Relaxed structures from a DFT study of an adlayer of C6H6 on Si-terminated Mo3Si(110)

They can include metastable forms and reference structures, such as a clean host or a free molecule. Learned potentials proposed many of the starting structures, and made any amorphous part.

A slab (C6H6Mo48Si24), relaxed in rev-vdW-DF2 with the first 32 atoms held:
84
Lattice="11.9807 0 0 -3.9936 11.2955 0 0 0 25" pbc="T T F"
Si 5.99 0 6
Si 9.984 1.412 6
Si 1.997 2.824 6
Si 5.99 4.236 6
Si -1.997 5.648 6
Si 1.997 7.06 6
Si 5.99 8.472 6
Si -1.997 9.884 6
Mo 0.499 0.706 6.865
Mo 3.494 0.706 6.865
Mo -0.499 3.53 6.865
Mo 8.486 3.53 6.865
Mo 4.493 6.354 6.865
Mo 7.488 6.354 6.865
Mo 0.499 9.178 6.865
Mo 3.494 9.178 6.865
Mo 7.987 0.706 7.729
Mo 5.99 2.118 7.729
Mo 3.994 3.53 7.729
Mo 1.997 4.942 7.729
Mo 0 6.354 7.729
Mo -1.997 7.766 7.729
Mo 7.987 9.178 7.729
Mo 5.99 10.589 7.729
Mo 1.498 2.118 8.594
Mo 10.483 2.118 8.594
Mo 6.489 4.942 8.594
Mo 9.485 4.942 8.594
Mo 2.496 7.766 8.594
Mo 5.491 7.766 8.594
Mo -1.498 10.589 8.594
Mo 1.498 10.589 8.594
Si 0.009 0.013 9.438
Si 3.983 1.399 9.436
Si 7.998 2.839 9.439
Si -0.013 4.221 9.439
Si 4.003 5.66 9.438
Si 7.977 7.044 9.439
Si 0.007 8.481 9.44
Si 3.984 9.87 9.437
Mo 9.423 0.621 10.319
Mo 6.549 0.79 10.314
Mo 5.432 3.444 10.318
Mo 2.556 3.614 10.318
Mo 1.435 6.269 10.31
Mo -1.437 6.441 10.325
Mo -2.555 9.091 10.314
Mo 6.548 9.262 10.319
Mo 1.996 0.706 11.162
Mo -0.002 2.115 11.163
Mo 9.982 3.529 11.165
Mo 7.987 4.941 11.165
Mo 5.988 6.351 11.164
Mo 3.992 7.765 11.161
Mo 1.993 9.175 11.162
Mo -0.001 10.586 11.157
Mo 4.447 2.051 12.104
Mo 7.528 2.176 12.106
Mo 0.455 4.876 12.095
Mo 3.54 5.003 12.109
Mo 8.437 7.699 12.1
Mo -0.451 7.833 12.132
Mo 4.443 10.525 12.104
Mo 7.528 10.655 12.108
Si 6.028 0.056 12.684
Si 9.935 1.348 12.691
Si 2.041 2.886 12.689
Si 5.945 4.17 12.69
Si -1.949 5.712 12.694
Si 1.96 6.99 12.673
Si 6.032 8.534 12.689
Si -2.051 9.824 12.674
H -1.178 7.888 15.581
C -0.219 8.406 15.643
H -1.103 10.38 15.617
H 0.934 6.581 15.726
C 0.969 7.672 15.726
C -0.176 9.803 15.666
H 5.076 0.259 15.789
C 2.198 8.332 15.817
C 2.238 9.728 15.831
C 1.051 10.464 15.761
H 3.125 7.758 15.877
H 3.197 10.246 15.901

A slab (C6H6Mo48Si24), relaxed in rev-vdW-DF2 with the first 32 atoms held:
84
Lattice="11.9807 0 0 -3.9936 11.2955 0 0 0 25" pbc="T T F"
Si 5.99 0 6
Si 9.984 1.412 6
Si 1.997 2.824 6
Si 5.99 4.236 6
Si -1.997 5.648 6
Si 1.997 7.06 6
Si 5.99 8.472 6
Si -1.997 9.884 6
Mo 0.499 0.706 6.865
Mo 3.494 0.706 6.865
Mo -0.499 3.53 6.865
Mo 8.486 3.53 6.865
Mo 4.493 6.354 6.865
Mo 7.488 6.354 6.865
Mo 0.499 9.178 6.865
Mo 3.494 9.178 6.865
Mo 7.987 0.706 7.729
Mo 5.99 2.118 7.729
Mo 3.994 3.53 7.729
Mo 1.997 4.942 7.729
Mo 0 6.354 7.729
Mo -1.997 7.766 7.729
Mo 7.987 9.178 7.729
Mo 5.99 10.589 7.729
Mo 1.498 2.118 8.594
Mo 10.483 2.118 8.594
Mo 6.489 4.942 8.594
Mo 9.485 4.942 8.594
Mo 2.496 7.766 8.594
Mo 5.491 7.766 8.594
Mo -1.498 10.589 8.594
Mo 1.498 10.589 8.594
Si 0.009 0.012 9.436
Si 3.985 1.399 9.437
Si 7.997 2.838 9.437
Si -0.008 4.226 9.443
Si 4.004 5.664 9.44
Si 7.979 7.047 9.438
Si 0.011 8.485 9.438
Si 3.985 9.871 9.437
Mo 9.426 0.622 10.32
Mo 6.551 0.791 10.318
Mo 5.432 3.446 10.317
Mo 2.555 3.618 10.306
Mo 1.437 6.267 10.321
Mo -1.436 6.436 10.318
Mo -2.556 9.094 10.319
Mo 6.55 9.263 10.319
Mo 1.998 0.708 11.16
Mo 0.002 2.121 11.156
Mo 9.986 3.53 11.164
Mo 7.987 4.941 11.162
Mo 5.992 6.355 11.164
Mo 3.995 7.767 11.163
Mo 1.998 9.18 11.161
Mo 0.001 10.592 11.162
Mo 4.449 2.053 12.103
Mo 7.536 2.184 12.104
Mo 0.458 4.872 12.133
Mo 3.532 4.998 12.103
Mo 8.44 7.704 12.107
Mo -0.449 7.837 12.098
Mo 4.445 10.522 12.103
Mo 7.535 10.656 12.104
Si 6.036 0.065 12.689
Si 9.942 1.349 12.69
Si 2.047 2.879 12.67
Si 5.944 4.172 12.688
Si -1.954 5.717 12.682
Si 1.95 6.999 12.684
Si 6.036 8.536 12.691
Si -2.041 9.823 12.69
H -0.888 3.308 15.104
H 0.707 1.412 15.372
C 0.148 3.503 15.389
C 1.045 2.437 15.542
H -0.118 5.645 15.493
C 0.583 4.814 15.599
C 2.37 2.687 15.906
H 3.07 1.856 16.018
C 1.913 5.061 15.962
C 2.804 4.001 16.116
H 2.251 6.087 16.12
H 3.843 4.194 16.39

A slab (C6H6Mo48Si24), relaxed in rev-vdW-DF2 with the first 32 atoms held:
84
Lattice="11.9807 0 0 -3.9936 11.2955 0 0 0 25" pbc="T T F"
Si 5.99 0 6
Si 9.984 1.412 6
Si 1.997 2.824 6
Si 5.99 4.236 6
Si -1.997 5.648 6
Si 1.997 7.06 6
Si 5.99 8.472 6
Si -1.997 9.884 6
Mo 0.499 0.706 6.865
Mo 3.494 0.706 6.865
Mo -0.499 3.53 6.865
Mo 8.486 3.53 6.865
Mo 4.493 6.354 6.865
Mo 7.488 6.354 6.865
Mo 0.499 9.178 6.865
Mo 3.494 9.178 6.865
Mo 7.987 0.706 7.729
Mo 5.99 2.118 7.729
Mo 3.994 3.53 7.729
Mo 1.997 4.942 7.729
Mo 0 6.354 7.729
Mo -1.997 7.766 7.729
Mo 7.987 9.178 7.729
Mo 5.99 10.589 7.729
Mo 1.498 2.118 8.594
Mo 10.483 2.118 8.594
Mo 6.489 4.942 8.594
Mo 9.485 4.942 8.594
Mo 2.496 7.766 8.594
Mo 5.491 7.766 8.594
Mo -1.498 10.589 8.594
Mo 1.498 10.589 8.594
Si 0.009 0.012 9.438
Si 3.983 1.398 9.436
Si 7.998 2.838 9.438
Si -0.013 4.22 9.438
Si 4.003 5.66 9.438
Si 7.978 7.044 9.439
Si 0.007 8.482 9.441
Si 3.984 9.87 9.438
Mo 9.424 0.621 10.319
Mo 6.549 0.79 10.314
Mo 5.432 3.443 10.318
Mo 2.557 3.614 10.318
Mo 1.436 6.269 10.308
Mo -1.437 6.441 10.325
Mo -2.554 9.091 10.315
Mo 6.549 9.262 10.319
Mo 1.997 0.706 11.162
Mo -0.002 2.115 11.163
Mo 9.982 3.528 11.165
Mo 7.987 4.941 11.165
Mo 5.988 6.351 11.164
Mo 3.993 7.765 11.16
Mo 1.993 9.175 11.163
Mo -0.001 10.586 11.158
Mo 4.447 2.051 12.104
Mo 7.53 2.177 12.106
Mo 0.456 4.876 12.093
Mo 3.539 5.003 12.108
Mo 8.438 7.697 12.101
Mo -0.45 7.832 12.132
Mo 4.444 10.524 12.105
Mo 7.529 10.655 12.108
Si 6.029 0.057 12.682
Si 9.936 1.347 12.691
Si 2.04 2.886 12.689
Si 5.945 4.17 12.69
Si -1.948 5.711 12.694
Si 1.961 6.99 12.674
Si 6.032 8.533 12.689
Si -2.05 9.823 12.677
H -1.116 7.899 15.568
C -0.114 8.326 15.634
C 0.058 9.713 15.649
H -0.81 10.373 15.584
H 0.866 6.403 15.731
C 1 7.486 15.731
H 5.466 0.046 15.778
C 2.285 8.031 15.824
C 2.454 9.417 15.831
C 1.341 10.258 15.751
H 3.154 7.373 15.894
H 3.457 9.844 15.901

A slab (C6H6Mo48Si24), relaxed in rev-vdW-DF2 with the first 32 atoms held:
84
Lattice="11.9807 0 0 -3.9936 11.2955 0 0 0 25" pbc="T T F"
Si 5.99 0 6
Si 9.984 1.412 6
Si 1.997 2.824 6
Si 5.99 4.236 6
Si -1.997 5.648 6
Si 1.997 7.06 6
Si 5.99 8.472 6
Si -1.997 9.884 6
Mo 0.499 0.706 6.865
Mo 3.494 0.706 6.865
Mo -0.499 3.53 6.865
Mo 8.486 3.53 6.865
Mo 4.493 6.354 6.865
Mo 7.488 6.354 6.865
Mo 0.499 9.178 6.865
Mo 3.494 9.178 6.865
Mo 7.987 0.706 7.729
Mo 5.99 2.118 7.729
Mo 3.994 3.53 7.729
Mo 1.997 4.942 7.729
Mo 0 6.354 7.729
Mo -1.997 7.766 7.729
Mo 7.987 9.178 7.729
Mo 5.99 10.589 7.729
Mo 1.498 2.118 8.594
Mo 10.483 2.118 8.594
Mo 6.489 4.942 8.594
Mo 9.485 4.942 8.594
Mo 2.496 7.766 8.594
Mo 5.491 7.766 8.594
Mo -1.498 10.589 8.594
Mo 1.498 10.589 8.594
Si 0.01 0.013 9.438
Si 3.984 1.396 9.439
Si 7.994 2.834 9.44
Si -0.01 4.222 9.438
Si 4.003 5.66 9.438
Si 7.977 7.047 9.436
Si 0.011 8.486 9.438
Si 3.981 9.868 9.439
Mo 9.423 0.622 10.309
Mo 6.55 0.793 10.325
Mo 5.432 3.443 10.315
Mo 2.555 3.614 10.319
Mo 1.436 6.269 10.319
Mo -1.438 6.438 10.314
Mo -2.555 9.091 10.318
Mo 6.55 9.262 10.318
Mo 1.994 0.703 11.164
Mo -0.001 2.117 11.161
Mo 9.98 3.527 11.162
Mo 7.986 4.939 11.157
Mo 5.99 6.353 11.162
Mo 3.991 7.763 11.163
Mo 1.995 9.176 11.165
Mo 0 10.588 11.165
Mo 4.443 2.05 12.1
Mo 7.537 2.185 12.13
Mo 0.45 4.877 12.105
Mo 3.535 5.007 12.108
Mo 8.441 7.699 12.104
Mo -0.459 7.824 12.106
Mo 4.449 10.524 12.095
Mo 7.533 10.65 12.108
Si 6.038 0.065 12.695
Si 9.947 1.343 12.674
Si 2.037 2.886 12.689
Si 5.936 4.175 12.676
Si -1.959 5.704 12.683
Si 1.948 6.995 12.691
Si 6.034 8.533 12.689
Si -2.043 9.818 12.69
H 6.823 2.312 15.591
C 7.81 2.774 15.649
H 7.044 4.796 15.602
H 8.855 0.885 15.742
C 8.953 1.972 15.737
C 7.935 4.167 15.659
C 10.219 2.561 15.82
C 10.341 3.951 15.825
C 9.199 4.754 15.751
H 9.294 5.842 15.777
H 11.111 1.933 15.885
H -0.652 4.413 15.891

A slab (C6H6Mo48Si24), relaxed in rev-vdW-DF2 with the first 32 atoms held:
84
Lattice="11.9807 0 0 -3.9936 11.2955 0 0 0 25" pbc="T T F"
Si 5.99 0 6
Si 9.984 1.412 6
Si 1.997 2.824 6
Si 5.99 4.236 6
Si -1.997 5.648 6
Si 1.997 7.06 6
Si 5.99 8.472 6
Si -1.997 9.884 6
Mo 0.499 0.706 6.865
Mo 3.494 0.706 6.865
Mo -0.499 3.53 6.865
Mo 8.486 3.53 6.865
Mo 4.493 6.354 6.865
Mo 7.488 6.354 6.865
Mo 0.499 9.178 6.865
Mo 3.494 9.178 6.865
Mo 7.987 0.706 7.729
Mo 5.99 2.118 7.729
Mo 3.994 3.53 7.729
Mo 1.997 4.942 7.729
Mo 0 6.354 7.729
Mo -1.997 7.766 7.729
Mo 7.987 9.178 7.729
Mo 5.99 10.589 7.729
Mo 1.498 2.118 8.594
Mo 10.483 2.118 8.594
Mo 6.489 4.942 8.594
Mo 9.485 4.942 8.594
Mo 2.496 7.766 8.594
Mo 5.491 7.766 8.594
Mo -1.498 10.589 8.594
Mo 1.498 10.589 8.594
Si 0.007 0.01 9.441
Si 3.984 1.398 9.436
Si 7.996 2.838 9.438
Si -0.01 4.222 9.438
Si 4.004 5.663 9.438
Si 7.976 7.046 9.439
Si 0.009 8.485 9.438
Si 3.984 9.867 9.438
Mo 9.426 0.62 10.309
Mo 6.549 0.791 10.318
Mo 5.429 3.445 10.318
Mo 2.556 3.615 10.314
Mo 1.438 6.268 10.319
Mo -1.438 6.438 10.319
Mo -2.558 9.094 10.316
Mo 6.551 9.265 10.326
Mo 1.994 0.705 11.157
Mo -0.001 2.114 11.163
Mo 9.984 3.528 11.161
Mo 7.986 4.939 11.163
Mo 5.99 6.353 11.164
Mo 3.993 7.764 11.164
Mo 1.995 9.175 11.163
Mo 0 10.59 11.162
Mo 4.444 2.053 12.104
Mo 7.53 2.181 12.108
Mo 0.454 4.874 12.105
Mo 3.536 5.001 12.106
Mo 8.438 7.697 12.101
Mo -0.451 7.827 12.107
Mo 4.445 10.528 12.095
Mo 7.534 10.659 12.134
Si 6.034 0.062 12.688
Si 9.93 1.356 12.675
Si 2.038 2.88 12.682
Si 5.943 4.171 12.69
Si -1.952 5.708 12.689
Si 1.952 6.993 12.691
Si 6.035 8.539 12.695
Si -2.035 9.814 12.676
H 8.15 10.125 15.548
H 2.199 0.27 15.563
C 1.207 0.722 15.64
C -3.928 11.21 15.621
C 10.78 0.497 15.722
H 5.895 11.162 15.716
C 10.653 1.888 15.827
C 1.081 2.108 15.756
C -0.187 2.691 15.844
H 1.973 2.736 15.792
H 9.663 2.341 15.902
H -0.285 3.776 15.926

A slab (C12H12Mo48Si24), relaxed in rev-vdW-DF2 with the first 32 atoms held:
96
Lattice="11.9807 0 0 -3.9936 11.2955 0 0 0 25" pbc="T T F"
Si 5.99 0 6
Si 9.984 1.412 6
Si 1.997 2.824 6
Si 5.99 4.236 6
Si -1.997 5.648 6
Si 1.997 7.06 6
Si 5.99 8.472 6
Si -1.997 9.884 6
Mo 0.499 0.706 6.865
Mo 3.494 0.706 6.865
Mo -0.499 3.53 6.865
Mo 8.486 3.53 6.865
Mo 4.493 6.354 6.865
Mo 7.488 6.354 6.865
Mo 0.499 9.178 6.865
Mo 3.494 9.178 6.865
Mo 7.987 0.706 7.729
Mo 5.99 2.118 7.729
Mo 3.994 3.53 7.729
Mo 1.997 4.942 7.729
Mo 0 6.354 7.729
Mo -1.997 7.766 7.729
Mo 7.987 9.178 7.729
Mo 5.99 10.589 7.729
Mo 1.498 2.118 8.594
Mo 10.483 2.118 8.594
Mo 6.489 4.942 8.594
Mo 9.485 4.942 8.594
Mo 2.496 7.766 8.594
Mo 5.491 7.766 8.594
Mo -1.498 10.589 8.594
Mo 1.498 10.589 8.594
Si 0.011 0.014 9.438
Si 3.986 1.4 9.441
Si 7.997 2.841 9.438
Si -0.008 4.223 9.438
Si 4.004 5.662 9.438
Si 7.979 7.048 9.441
Si 0.01 8.489 9.438
Si 3.986 9.87 9.438
Mo 9.426 0.622 10.32
Mo 6.549 0.793 10.311
Mo 5.43 3.443 10.321
Mo 2.559 3.614 10.316
Mo 1.439 6.27 10.32
Mo -1.438 6.441 10.31
Mo -2.557 9.091 10.321
Mo 6.552 9.261 10.317
Mo 2 0.707 11.16
Mo 0.001 2.12 11.164
Mo 9.986 3.533 11.161
Mo 7.989 4.947 11.165
Mo 5.993 6.355 11.16
Mo 3.995 7.768 11.164
Mo 1.999 9.181 11.161
Mo 0.002 10.595 11.165
Mo 4.451 2.056 12.128
Mo 7.533 2.182 12.096
Mo 0.455 4.883 12.111
Mo 3.544 5.01 12.101
Mo 8.444 7.703 12.128
Mo -0.454 7.83 12.096
Mo 4.448 10.531 12.111
Mo 7.537 10.658 12.101
Si 6.042 0.06 12.678
Si 9.94 1.353 12.691
Si 2.038 2.894 12.68
Si 5.949 4.176 12.688
Si -1.944 5.707 12.678
Si 1.953 7.001 12.691
Si 6.032 8.542 12.681
Si -2.038 9.823 12.689
H 1.736 1.275 15.637
H 3.795 2.677 15.617
H 5.817 6.953 15.625
H 7.932 8.267 15.61
C 2.719 0.804 15.708
C 3.875 1.59 15.69
C 6.779 6.441 15.702
C 7.966 7.178 15.688
C 5.131 0.984 15.779
H 6.035 1.597 15.764
H 5.893 4.477 15.834
C 6.822 5.05 15.808
C 9.196 6.52 15.784
H -1.856 7.094 15.773
H -2.076 10.1 15.84
C -1.172 10.711 15.811
C 8.052 4.391 15.89
H 10.201 4.612 15.945
C 9.239 5.125 15.879
C 0.085 10.104 15.886
H 2.223 10.415 15.934
C 1.24 10.887 15.871
H 8.089 3.302 15.96
H 0.166 9.017 15.953

A slab (C12H12Mo48Si24), relaxed in rev-vdW-DF2 with the first 32 atoms held:
96
Lattice="11.9807 0 0 -3.9936 11.2955 0 0 0 25" pbc="T T F"
Si 5.99 0 6
Si 9.984 1.412 6
Si 1.997 2.824 6
Si 5.99 4.236 6
Si -1.997 5.648 6
Si 1.997 7.06 6
Si 5.99 8.472 6
Si -1.997 9.884 6
Mo 0.499 0.706 6.865
Mo 3.494 0.706 6.865
Mo -0.499 3.53 6.865
Mo 8.486 3.53 6.865
Mo 4.493 6.354 6.865
Mo 7.488 6.354 6.865
Mo 0.499 9.178 6.865
Mo 3.494 9.178 6.865
Mo 7.987 0.706 7.729
Mo 5.99 2.118 7.729
Mo 3.994 3.53 7.729
Mo 1.997 4.942 7.729
Mo 0 6.354 7.729
Mo -1.997 7.766 7.729
Mo 7.987 9.178 7.729
Mo 5.99 10.589 7.729
Mo 1.498 2.118 8.594
Mo 10.483 2.118 8.594
Mo 6.489 4.942 8.594
Mo 9.485 4.942 8.594
Mo 2.496 7.766 8.594
Mo 5.491 7.766 8.594
Mo -1.498 10.589 8.594
Mo 1.498 10.589 8.594
Si 0.01 0.014 9.438
Si 3.985 1.401 9.437
Si 7.999 2.838 9.438
Si -0.008 4.224 9.437
Si 4.004 5.662 9.437
Si 7.979 7.051 9.443
Si 0.009 8.488 9.438
Si 3.988 9.873 9.442
Mo 9.423 0.621 10.323
Mo 6.553 0.792 10.309
Mo 5.433 3.448 10.32
Mo 2.557 3.616 10.319
Mo 1.44 6.271 10.32
Mo -1.438 6.442 10.308
Mo -2.555 9.091 10.323
Mo 6.549 9.261 10.318
Mo 2 0.71 11.161
Mo 0.002 2.122 11.161
Mo 9.986 3.534 11.161
Mo 7.989 4.947 11.158
Mo 5.992 6.354 11.164
Mo 3.993 7.768 11.163
Mo 2.001 9.181 11.157
Mo 0.003 10.592 11.161
Mo 4.445 2.053 12.103
Mo 7.529 2.175 12.104
Mo 0.454 4.875 12.103
Mo 3.543 5.01 12.104
Mo 8.449 7.697 12.132
Mo -0.459 7.823 12.103
Mo 4.44 10.531 12.132
Mo 7.542 10.666 12.094
Si 6.027 0.067 12.673
Si 9.942 1.351 12.69
Si 2.043 2.889 12.691
Si 5.95 4.173 12.692
Si -1.945 5.705 12.673
Si 1.951 7 12.691
Si 6.04 8.542 12.678
Si -2.04 9.824 12.688
H 7.007 6.438 15.125
H 3.788 8.725 15.132
H 8.349 4.352 15.327
H 1.35 9.197 15.299
C 8.056 6.493 15.424
C 3.445 9.719 15.429
C 8.811 5.318 15.545
C 2.074 9.983 15.531
H 8.064 8.646 15.587
H 5.44 10.526 15.619
C 8.65 7.73 15.682
C 4.37 10.729 15.701
C -1.828 5.387 15.921
C 1.633 11.255 15.902
H 4.557 0.168 15.968
H -1.237 4.472 16.003
C 7.92 0.706 16.079
C -1.985 7.796 16.062
C 6.556 0.969 16.18
C -1.235 6.628 16.182
H 8.646 1.495 16.287
H -1.522 8.766 16.258
H 6.208 1.965 16.462
H -0.183 6.679 16.468

A slab (C12H12Mo48Si24), relaxed in rev-vdW-DF2 with the first 32 atoms held:
96
Lattice="11.9807 0 0 -3.9936 11.2955 0 0 0 25" pbc="T T F"
Si 5.99 0 6
Si 9.984 1.412 6
Si 1.997 2.824 6
Si 5.99 4.236 6
Si -1.997 5.648 6
Si 1.997 7.06 6
Si 5.99 8.472 6
Si -1.997 9.884 6
Mo 0.499 0.706 6.865
Mo 3.494 0.706 6.865
Mo -0.499 3.53 6.865
Mo 8.486 3.53 6.865
Mo 4.493 6.354 6.865
Mo 7.488 6.354 6.865
Mo 0.499 9.178 6.865
Mo 3.494 9.178 6.865
Mo 7.987 0.706 7.729
Mo 5.99 2.118 7.729
Mo 3.994 3.53 7.729
Mo 1.997 4.942 7.729
Mo 0 6.354 7.729
Mo -1.997 7.766 7.729
Mo 7.987 9.178 7.729
Mo 5.99 10.589 7.729
Mo 1.498 2.118 8.594
Mo 10.483 2.118 8.594
Mo 6.489 4.942 8.594
Mo 9.485 4.942 8.594
Mo 2.496 7.766 8.594
Mo 5.491 7.766 8.594
Mo -1.498 10.589 8.594
Mo 1.498 10.589 8.594
Si 0.011 0.015 9.438
Si 3.985 1.4 9.441
Si 7.997 2.841 9.438
Si -0.008 4.223 9.438
Si 4.004 5.662 9.438
Si 7.979 7.047 9.44
Si 0.01 8.488 9.438
Si 3.985 9.87 9.438
Mo 9.425 0.622 10.32
Mo 6.549 0.793 10.311
Mo 5.429 3.443 10.32
Mo 2.558 3.614 10.316
Mo 1.438 6.27 10.32
Mo -1.438 6.44 10.312
Mo -2.557 9.091 10.319
Mo 6.552 9.262 10.316
Mo 1.999 0.707 11.16
Mo 0.001 2.12 11.164
Mo 9.986 3.533 11.162
Mo 7.988 4.946 11.165
Mo 5.993 6.355 11.161
Mo 3.995 7.768 11.164
Mo 1.998 9.18 11.162
Mo 0.001 10.594 11.165
Mo 4.451 2.056 12.127
Mo 7.533 2.182 12.096
Mo 0.454 4.883 12.111
Mo 3.543 5.009 12.102
Mo 8.444 7.704 12.124
Mo -0.455 7.83 12.098
Mo 4.448 10.53 12.111
Mo 7.536 10.656 12.101
Si 6.042 0.06 12.677
Si 9.94 1.353 12.691
Si 2.038 2.893 12.68
Si 5.949 4.176 12.69
Si -1.946 5.709 12.679
Si 1.953 7 12.691
Si 6.032 8.54 12.68
Si -2.039 9.824 12.688
H 1.787 1.443 15.632
H 3.982 2.614 15.615
C 2.713 0.868 15.705
C 3.946 1.525 15.691
H -2.532 7.662 15.748
H 7.012 8.165 15.712
C 5.13 0.788 15.784
H 6.095 1.3 15.776
C 9.164 5.52 15.839
C 6.426 6.086 15.788
H 5.356 6.305 15.759
C 8.722 6.847 15.778
C 7.355 7.13 15.752
H -2.294 10.262 15.832
C -1.328 10.771 15.807
H 8.581 3.442 15.916
H 6.142 3.948 15.894
C 8.236 4.478 15.875
C 6.868 4.762 15.852
H -1.747 5.302 15.867
C -0.143 10.034 15.886
H 2.016 10.114 15.938
C 1.09 10.689 15.875
H -0.178 8.944 15.955

A slab (C12H12Mo48Si24), relaxed in rev-vdW-DF2 with the first 32 atoms held:
96
Lattice="11.9807 0 0 -3.9936 11.2955 0 0 0 25" pbc="T T F"
Si 5.99 0 6
Si 9.984 1.412 6
Si 1.997 2.824 6
Si 5.99 4.236 6
Si -1.997 5.648 6
Si 1.997 7.06 6
Si 5.99 8.472 6
Si -1.997 9.884 6
Mo 0.499 0.706 6.865
Mo 3.494 0.706 6.865
Mo -0.499 3.53 6.865
Mo 8.486 3.53 6.865
Mo 4.493 6.354 6.865
Mo 7.488 6.354 6.865
Mo 0.499 9.178 6.865
Mo 3.494 9.178 6.865
Mo 7.987 0.706 7.729
Mo 5.99 2.118 7.729
Mo 3.994 3.53 7.729
Mo 1.997 4.942 7.729
Mo 0 6.354 7.729
Mo -1.997 7.766 7.729
Mo 7.987 9.178 7.729
Mo 5.99 10.589 7.729
Mo 1.498 2.118 8.594
Mo 10.483 2.118 8.594
Mo 6.489 4.942 8.594
Mo 9.485 4.942 8.594
Mo 2.496 7.766 8.594
Mo 5.491 7.766 8.594
Mo -1.498 10.589 8.594
Mo 1.498 10.589 8.594
Si 0.009 0.012 9.438
Si 3.983 1.397 9.438
Si 7.995 2.835 9.441
Si -0.013 4.221 9.438
Si 4.003 5.66 9.438
Si 7.977 7.044 9.438
Si 0.008 8.483 9.441
Si 3.981 9.869 9.438
Mo 9.422 0.621 10.311
Mo 6.55 0.793 10.321
Mo 5.432 3.442 10.315
Mo 2.555 3.614 10.32
Mo 1.435 6.269 10.311
Mo -1.437 6.44 10.321
Mo -2.555 9.09 10.315
Mo 6.549 9.261 10.32
Mo 1.994 0.703 11.164
Mo -0.003 2.115 11.162
Mo 9.979 3.527 11.164
Mo 7.986 4.938 11.16
Mo 5.988 6.351 11.164
Mo 3.991 7.763 11.162
Mo 1.992 9.175 11.164
Mo -0.001 10.585 11.16
Mo 4.445 2.049 12.1
Mo 7.531 2.178 12.129
Mo 0.452 4.877 12.096
Mo 3.535 5.003 12.112
Mo 8.439 7.697 12.1
Mo -0.456 7.825 12.128
Mo 4.446 10.524 12.096
Mo 7.528 10.651 12.112
Si 6.031 0.057 12.69
Si 9.943 1.343 12.677
Si 2.037 2.884 12.691
Si 5.937 4.173 12.678
Si -1.956 5.705 12.69
Si 1.956 6.99 12.677
Si 6.031 8.532 12.691
Si -2.05 9.82 12.678
H 6.877 2.109 15.635
H -1.09 7.732 15.637
C 7.798 2.691 15.703
C 7.743 4.087 15.72
H 6.778 4.596 15.669
C -0.178 8.329 15.706
C -0.257 9.724 15.724
H -1.23 10.218 15.674
H 4.837 0.283 15.828
H 9.079 0.951 15.78
C 9.034 2.042 15.784
C 8.921 4.832 15.808
H 8.873 5.923 15.824
H 1.131 6.61 15.78
C 1.068 7.7 15.785
C 0.909 10.489 15.812
H -0.802 2.279 15.921
C 10.214 2.787 15.869
C 10.156 4.182 15.878
H -0.903 4.764 15.942
H 3.209 7.973 15.92
C 2.235 8.464 15.869
C 2.154 9.858 15.88
H 3.067 10.455 15.944

A slab (C18H18Mo48Si24), relaxed in rev-vdW-DF2 with the first 32 atoms held:
108
Lattice="11.9807 0 0 -3.9936 11.2955 0 0 0 25" pbc="T T F"
Si 5.99 0 6
Si 9.984 1.412 6
Si 1.997 2.824 6
Si 5.99 4.236 6
Si -1.997 5.648 6
Si 1.997 7.06 6
Si 5.99 8.472 6
Si -1.997 9.884 6
Mo 0.499 0.706 6.865
Mo 3.494 0.706 6.865
Mo -0.499 3.53 6.865
Mo 8.486 3.53 6.865
Mo 4.493 6.354 6.865
Mo 7.488 6.354 6.865
Mo 0.499 9.178 6.865
Mo 3.494 9.178 6.865
Mo 7.987 0.706 7.729
Mo 5.99 2.118 7.729
Mo 3.994 3.53 7.729
Mo 1.997 4.942 7.729
Mo 0 6.354 7.729
Mo -1.997 7.766 7.729
Mo 7.987 9.178 7.729
Mo 5.99 10.589 7.729
Mo 1.498 2.118 8.594
Mo 10.483 2.118 8.594
Mo 6.489 4.942 8.594
Mo 9.485 4.942 8.594
Mo 2.496 7.766 8.594
Mo 5.491 7.766 8.594
Mo -1.498 10.589 8.594
Mo 1.498 10.589 8.594
Si 0.012 0.014 9.438
Si 3.983 1.398 9.438
Si 7.999 2.84 9.437
Si -0.009 4.225 9.443
Si 4.003 5.662 9.439
Si 7.98 7.047 9.44
Si 0.01 8.484 9.44
Si 3.984 9.87 9.438
Mo 9.425 0.622 10.318
Mo 6.55 0.792 10.311
Mo 5.432 3.444 10.313
Mo 2.554 3.615 10.315
Mo 1.437 6.267 10.323
Mo -1.434 6.438 10.321
Mo -2.557 9.09 10.319
Mo 6.551 9.263 10.312
Mo 1.998 0.706 11.163
Mo 0.001 2.12 11.161
Mo 9.986 3.53 11.164
Mo 7.989 4.944 11.162
Mo 5.994 6.356 11.162
Mo 3.995 7.767 11.162
Mo 1.997 9.178 11.163
Mo 0 10.589 11.16
Mo 4.457 2.058 12.106
Mo 7.528 2.178 12.104
Mo 0.462 4.873 12.134
Mo 3.545 5.001 12.099
Mo 8.437 7.706 12.12
Mo -0.449 7.837 12.112
Mo 4.444 10.527 12.106
Mo 7.528 10.656 12.102
Si 6.032 0.06 12.682
Si 9.938 1.351 12.688
Si 2.051 2.877 12.685
Si 5.952 4.176 12.685
Si -1.95 5.717 12.679
Si 1.961 6.993 12.687
Si 6.028 8.54 12.678
Si -2.049 9.826 12.682
H 10.505 3.616 15.098
H 0.081 5.542 15.349
C -0.469 3.457 15.489
H 3.999 0.72 15.65
C 0.409 4.537 15.626
H 11.249 1.325 15.716
H -1.608 10.123 15.691
H 6.442 0.276 15.846
C -0.049 2.169 15.832
H 5.175 4.483 15.829
C 5.91 5.291 15.841
C 5.484 6.622 15.833
H 4.417 6.854 15.802
C 6.423 7.655 15.846
H 6.093 8.696 15.846
C -0.536 9.928 15.765
C 1.741 10.74 15.848
C 0.369 10.991 15.753
H 7.608 3.953 15.864
C 7.276 4.994 15.862
H 9.281 5.795 15.894
C 8.215 6.028 15.87
C 7.79 7.358 15.859
H -0.781 7.784 15.875
H 8.523 8.168 15.863
C -0.071 8.614 15.867
H 1.663 7.34 16.046
C 1.301 8.366 15.96
H 3.28 9.234 16.019
C 2.207 9.427 15.952
C 1.704 4.327 16.109
H 2.396 5.167 16.206
C 1.245 1.963 16.311
C 2.122 3.043 16.451
H 1.571 0.958 16.585
H 3.132 2.879 16.832
